Relaxed structures from a DFT study of gaseous SnFI; name: fluoroiodotin

They can include metastable forms and fragments. An ion may have rearranged or come apart. Learned potentials proposed many of the starting structures.

The neutral form of SnFI (1 F, 1 I and 1 Sn atoms, singlet), relaxed in ωB97X-D3(BJ):
3
pbc="F F F"
Sn 0.225 0.897 0.464
F -1.505 0.048 0.687
I 1.279 -0.946 -1.152

The cation of SnFI (1 F, 1 I and 1 Sn atoms, charge +1, doublet), relaxed in ωB97X-D3(BJ):
3
pbc="F F F"
Sn 0.18 1.105 0.613
F -1.317 -0.082 0.543
I 1.137 -1.023 -1.156

The anion of SnFI (1 F, 1 I and 1 Sn atoms, charge -1, doublet), relaxed in ωB97X-D3(BJ):
3
pbc="F F F"
Sn 0.15 0.958 0.513
F -1.584 -0.054 0.674
I 1.434 -0.903 -1.187
